Relaxed structures: Cmcm Y3Ge4(001) on I4/mmm TiH2(101)

2 cells of Y3Ge4(001) on 5 of TiH2(101), with [1-10] along [1-3-1]; the film is strained by +1.7% and −4.7% in the plane and +1.4% along its normal. The learned potential PET-MAD placed the film on the substrate, for up to three pairs of terminations. DFT then relaxed up to 6 Å on each side of the interface, with the rest of the substrate held and the rest of the film rigid, and the same atoms of each slab alone.

The interface (16 Ge, 40 H, 20 Ti and 12 Y atoms), relaxed in r2SCAN+rVV10:
88
Lattice="0.2467 5.4575 0 -7.5591 2.7287 0 0 0 38.4" pbc="T T F"
H -2.561 1.544 7.56
H -7.047 4.272 7.56
H -3.974 4.272 7.56
H -0.901 4.272 7.56
H -5.388 7.001 7.56
Ti -4.069 2.461 8.345
Ti -0.996 2.461 8.345
Ti -5.482 5.189 8.345
Ti -2.409 5.189 8.345
Ti -6.895 7.918 8.345
H -1.116 0.664 8.936
H -5.602 3.393 8.936
H -2.529 3.393 8.936
H -7.015 6.122 8.936
H -3.943 6.122 8.936
H -4.134 2.504 10.187
H -1.061 2.504 10.187
H -5.547 5.233 10.187
H -2.474 5.233 10.187
H -6.96 7.962 10.187
Ti -1.181 0.712 10.842
Ti -5.667 3.441 10.842
Ti -2.594 3.441 10.842
Ti -7.08 6.169 10.842
Ti -4.007 6.169 10.842
H -2.714 1.643 11.458
H -7.2 4.372 11.458
H -4.127 4.372 11.458
H -1.054 4.372 11.458
H -5.54 7.101 11.458
H -1.254 0.792 12.742
H -5.777 3.502 12.745
H -2.689 3.511 12.738
H -7.183 6.245 12.751
H -4.108 6.235 12.751
Ti -2.79 1.717 13.348
Ti -4.252 4.428 13.362
Ti -7.283 4.468 13.395
Ti -1.157 4.462 13.364
Ti -5.668 7.172 13.364
H -4.335 2.61 13.988
H -1.243 2.661 14.04
H -2.691 5.365 13.989
H -7.168 8.124 14.03
H -5.753 5.387 14.099
H -1.159 4.488 15.248
H -2.753 1.693 15.312
H -4.329 4.37 15.308
H -7.299 4.599 15.31
H -4.256 6.246 15.433
H -5.752 7.255 15.361
Ti -4.31 2.565 15.864
Ti -7.447 2.845 15.923
Ti -2.764 5.279 15.885
Ti -1.284 2.714 15.993
Ti -5.821 5.482 16.148
H -5.741 3.564 16.636
H -1.502 0.681 16.654
H 0.162 3.863 16.694
H -2.822 3.561 16.796
Ge -3.765 6.32 18.053
Ge -0.143 1.921 18.263
Y -1.136 4.722 18.633
Y -5.039 3.521 18.756
Ge -6.014 6.272 19.297
Ge -2.713 3.115 20.555
Y -0.071 1.891 21.311
Y -3.737 5.961 21.284
Ge -0.995 4.682 21.64
Ge -5.034 3.198 21.697
Y -2.773 3.264 23.637
Ge -5.492 4.723 23.636
Ge -1.589 6.088 23.636
Y -6.43 7.358 23.637
Ge -4.959 3.255 25.654
Ge -1.056 4.619 25.654
Y -0.068 1.856 25.875
Y -3.724 5.949 25.875
Ge -2.602 2.805 27.25
Ge -6.258 6.898 27.25
Y -5.137 3.758 28.608
Y -1.234 5.122 28.608
Ge -0.247 2.362 28.841
Ge -3.903 6.455 28.841
Y -2.413 2.296 30.866
Ge -7.313 3.698 30.883
Ge -3.41 5.062 30.883
Y -6.069 6.389 30.866

The strained slab of Cmcm Y3Ge4(001) alone (16 Ge and 12 Y atoms), relaxed in r2SCAN+rVV10:
28
Lattice="0.2467 5.4575 0 -7.5591 2.7287 0 0 0 25.92" pbc="T T F"
Ge -0.203 2.163 6.649
Ge -3.86 6.256 6.649
Y -5.091 3.609 7.163
Y -1.189 4.974 7.162
Ge -2.464 2.377 7.921
Ge -6.121 6.472 7.925
Y -0.08 1.831 9.807
Y -3.736 5.924 9.806
Ge -4.975 3.246 10.098
Ge -1.072 4.61 10.098
Y -2.797 3.268 12.036
Ge -5.516 4.726 12.035
Ge -1.613 6.091 12.035
Y -6.453 7.361 12.036
Ge -4.982 3.258 14.053
Ge -1.08 4.622 14.053
Y -0.092 1.859 14.273
Y -3.748 5.952 14.273
Ge -2.625 2.808 15.649
Ge -6.282 6.902 15.649
Y -5.161 3.761 17.006
Y -1.258 5.125 17.006
Ge -0.27 2.365 17.24
Ge -3.926 6.458 17.24
Y -2.437 2.299 19.265
Ge -7.337 3.701 19.281
Ge -3.434 5.065 19.281
Y -6.093 6.392 19.265

The interface (16 Ge, 40 H, 20 Ti and 12 Y atoms), relaxed in r2SCAN+rVV10:
88
Lattice="0.2467 5.4575 0 -7.5591 2.7287 0 0 0 38.4" pbc="T T F"
H -2.561 1.544 7.455
H -7.047 4.272 7.455
H -3.974 4.272 7.455
H -0.901 4.272 7.455
H -5.388 7.001 7.455
Ti -4.069 2.461 8.24
Ti -0.996 2.461 8.24
Ti -5.482 5.189 8.24
Ti -2.409 5.189 8.24
Ti -6.895 7.918 8.24
H -1.116 0.664 8.831
H -5.602 3.393 8.831
H -2.529 3.393 8.831
H -7.015 6.122 8.831
H -3.943 6.122 8.831
H -4.134 2.504 10.082
H -1.061 2.504 10.082
H -5.547 5.233 10.082
H -2.474 5.233 10.082
H -6.96 7.962 10.082
Ti -1.181 0.712 10.738
Ti -5.667 3.441 10.738
Ti -2.594 3.441 10.738
Ti -7.08 6.169 10.738
Ti -4.007 6.169 10.738
H -2.714 1.643 11.353
H -7.2 4.372 11.353
H -4.127 4.372 11.353
H -1.054 4.372 11.353
H -5.54 7.101 11.353
H -1.268 0.753 12.631
H -2.681 3.511 12.635
H -4.101 6.218 12.629
H -5.781 3.467 12.655
H -7.127 6.201 12.652
Ti -2.823 1.735 13.247
Ti -4.266 4.411 13.243
Ti -1.096 4.388 13.248
Ti -7.304 4.411 13.292
Ti -5.596 7.141 13.322
H -2.659 5.338 13.705
H -1.257 2.609 13.942
H -4.334 2.641 14.011
H -5.758 5.336 13.955
H -7.13 8.06 13.966
H -2.897 1.74 15.182
H -1.157 4.335 15.163
H -7.334 4.401 15.213
H -4.301 4.413 15.166
H -5.614 7.23 15.254
Ti -2.689 5.33 15.485
Ti -1.347 2.511 15.941
Ti -5.774 5.456 15.899
Ti -7.207 8.017 15.892
Ti -4.367 2.693 16.1
H -4.029 6.201 16.449
H -2.788 3.754 16.503
H -7.378 6.157 16.54
H -1.513 0.629 16.642
H -5.939 3.694 16.624
Ge -5.748 7.037 18.27
Y -3.115 5.628 18.396
Ge -2.101 2.877 18.539
Y -6.97 4.311 18.502
Ge -1.587 1.368 20.502
Y -4.287 2.826 20.523
Ge -5.212 5.477 20.517
Y -0.352 4.211 20.574
Ge -2.096 2.864 22.534
Ge -5.735 6.957 22.534
Y -6.975 4.265 22.751
Y -3.088 5.627 22.755
Ge -4.43 3.273 24.096
Ge -0.527 4.638 24.096
Y -1.899 2.309 25.463
Y -5.555 6.402 25.463
Ge -6.787 3.709 25.683
Ge -2.884 5.073 25.683
Y -4.603 3.732 27.665
Y -0.7 5.097 27.665
Ge -7.322 5.205 27.734
Ge -3.419 6.569 27.734
Ge -6.784 3.702 29.699
Ge -2.881 5.066 29.699
Y -1.904 2.34 29.947
Y -5.56 6.433 29.947
Ge -4.606 3.743 31.02
Ge -0.704 5.107 31.02

The strained slab of Cmcm Y3Ge4(001) alone (16 Ge and 12 Y atoms), relaxed in r2SCAN+rVV10:
28
Lattice="0.2467 5.4575 0 -7.5591 2.7287 0 0 0 25.92" pbc="T T F"
Ge -2.226 2.726 6.711
Y -7.155 4.176 6.696
Y -3.252 5.541 6.696
Ge -5.883 6.819 6.711
Ge -1.745 1.28 8.714
Ge -5.401 5.373 8.714
Y -4.428 2.732 8.804
Y -0.525 4.097 8.804
Ge -2.25 2.796 10.795
Ge -5.906 6.889 10.795
Y -7.152 4.198 10.997
Y -3.25 5.563 10.997
Ge -4.598 3.207 12.342
Ge -0.695 4.572 12.342
Y -2.067 2.244 13.709
Y -5.723 6.337 13.709
Ge -6.955 3.643 13.929
Ge -3.052 5.007 13.929
Y -4.77 3.667 15.911
Y -0.867 5.031 15.911
Ge 0.069 2.41 15.98
Ge -3.587 6.503 15.98
Ge -6.952 3.636 17.945
Ge -3.049 5 17.945
Y -2.071 2.274 18.192
Y -5.727 6.367 18.192
Ge -4.774 3.677 19.265
Ge -0.871 5.041 19.265

The interface (16 Ge, 40 H, 20 Ti and 12 Y atoms), relaxed in r2SCAN+rVV10:
88
Lattice="0.2467 5.4575 0 -7.5591 2.7287 0 0 0 36" pbc="T T F"
H -2.561 1.544 6.526
H -7.047 4.272 6.526
H -3.974 4.272 6.526
H -0.901 4.272 6.526
H -5.388 7.001 6.526
Ti -4.069 2.461 7.31
Ti -0.996 2.461 7.31
Ti -5.482 5.189 7.31
Ti -2.409 5.189 7.31
Ti -6.895 7.918 7.31
H -1.116 0.664 7.901
H -5.602 3.393 7.901
H -2.529 3.393 7.901
H -7.015 6.122 7.901
H -3.943 6.122 7.901
H -4.134 2.504 9.152
H -1.061 2.504 9.152
H -5.547 5.233 9.152
H -2.474 5.233 9.152
H -6.96 7.962 9.152
Ti -1.181 0.712 9.808
Ti -5.667 3.441 9.808
Ti -2.594 3.441 9.808
Ti -7.08 6.169 9.808
Ti -4.007 6.169 9.808
H -2.714 1.643 10.424
H -7.2 4.372 10.424
H -4.127 4.372 10.424
H -1.054 4.372 10.424
H -5.54 7.101 10.424
H -1.263 0.792 11.707
H -5.743 3.507 11.711
H -2.68 3.53 11.708
H -7.157 6.234 11.719
H -4.08 6.245 11.708
Ti -2.8 1.745 12.327
Ti -7.279 4.428 12.338
Ti -4.22 4.458 12.345
Ti -1.147 4.464 12.316
Ti -5.603 7.177 12.331
H -2.663 5.4 12.949
H -4.311 2.655 13.011
H -1.23 2.658 12.995
H -5.735 5.37 13.015
H -7.135 8.078 13.001
H -2.793 1.844 14.228
H -7.311 4.375 14.29
H -4.217 4.494 14.28
H -1.23 4.515 14.253
H -5.583 7.228 14.286
H -7.244 6.274 14.383
Ti -2.685 5.536 14.85
Ti -1.258 2.721 14.936
Ti -5.762 5.363 14.947
Ti -7.189 8.043 14.913
Ti -4.286 2.715 14.954
H -4.249 6.335 15.357
H -1.337 0.861 15.482
H -5.867 3.512 15.743
H -2.726 3.798 15.669
Ge -7.234 6.115 16.957
Ge -3.286 1.569 17.097
Y -2.185 4.291 17.91
Y -5.989 2.961 17.986
Ge -4.887 5.609 18.233
Ge -1.049 1.549 18.254
Y -3.341 1.533 20.245
Ge -4.298 4.164 20.224
Ge -0.428 5.542 20.273
Y -7.027 5.653 20.251
Ge -1.177 1.567 22.256
Ge -4.833 5.66 22.256
Y -6.068 2.966 22.476
Y -2.165 4.33 22.476
Ge -3.531 2 23.838
Ge -7.187 6.093 23.838
Y -0.997 1.05 25.207
Y -4.653 5.143 25.207
Ge -5.889 2.452 25.407
Ge -1.987 3.816 25.407
Y -3.715 2.496 27.427
Y -7.371 6.589 27.427
Ge -6.419 3.943 27.477
Ge -2.516 5.308 27.477
Y -0.987 1.026 29.533
Ge -5.901 2.485 29.505
Ge -1.998 3.849 29.505
Y -4.643 5.119 29.533

The strained slab of Cmcm Y3Ge4(001) alone (16 Ge and 12 Y atoms), relaxed in r2SCAN+rVV10:
28
Lattice="0.2467 5.4575 0 -7.5591 2.7287 0 0 0 25.92" pbc="T T F"
Ge -3.278 1.529 6.672
Ge -6.934 5.622 6.672
Y -5.976 2.906 7.748
Y -2.072 4.27 7.748
Ge -1.093 1.534 7.968
Ge -4.749 5.628 7.969
Ge -4.238 4.148 9.929
Ge -0.335 5.513 9.929
Y -3.287 1.519 10.05
Y -6.943 5.612 10.05
Ge -1.099 1.54 11.988
Ge -4.755 5.633 11.988
Y -5.99 2.938 12.208
Y -2.087 4.303 12.208
Ge -3.453 1.972 13.57
Ge -7.109 6.066 13.57
Y -0.919 1.023 14.938
Y -4.575 5.116 14.938
Ge -5.811 2.425 15.139
Ge -1.909 3.789 15.139
Y -3.637 2.469 17.159
Ge -6.341 3.916 17.208
Ge -2.438 5.281 17.208
Y -7.293 6.562 17.159
Ge -5.823 2.457 19.237
Ge -1.92 3.822 19.237
Y -0.909 0.999 19.265
Y -4.565 5.092 19.265
